Relaxed point defects in DyNi2B2 (C2/c)

Each is one defect in a periodic cell, named by the atoms that it adds and removes. Nearby atoms may have rearranged, and its site needn't be the most stable one. Unless it was free, the lattice is the bulk crystal's, which may come from another functional.

One interstitial H atom (B4Dy2HNi4), relaxed in r2SCAN with the lattice free:
11
Lattice="0.0561 -2.6561 5.4284 4.1294 0.0107 -5.4166 0.1351 0.0165 10.8648" pbc="T T T"
Ni 3.943 -0.404 -1.067
H 0.992 -0.675 1.092
Dy 3.129 -1.988 1.379
B 0.785 -0.9 2.627
Ni 2.341 -0.418 3.804
B 2.916 -1.632 5.289
B 1.381 -0.834 5.56
Ni 1.949 -2.058 7.069
B 3.49 -1.629 8.322
Dy 1.153 -0.527 9.504
Ni 0.314 -2.134 11.959
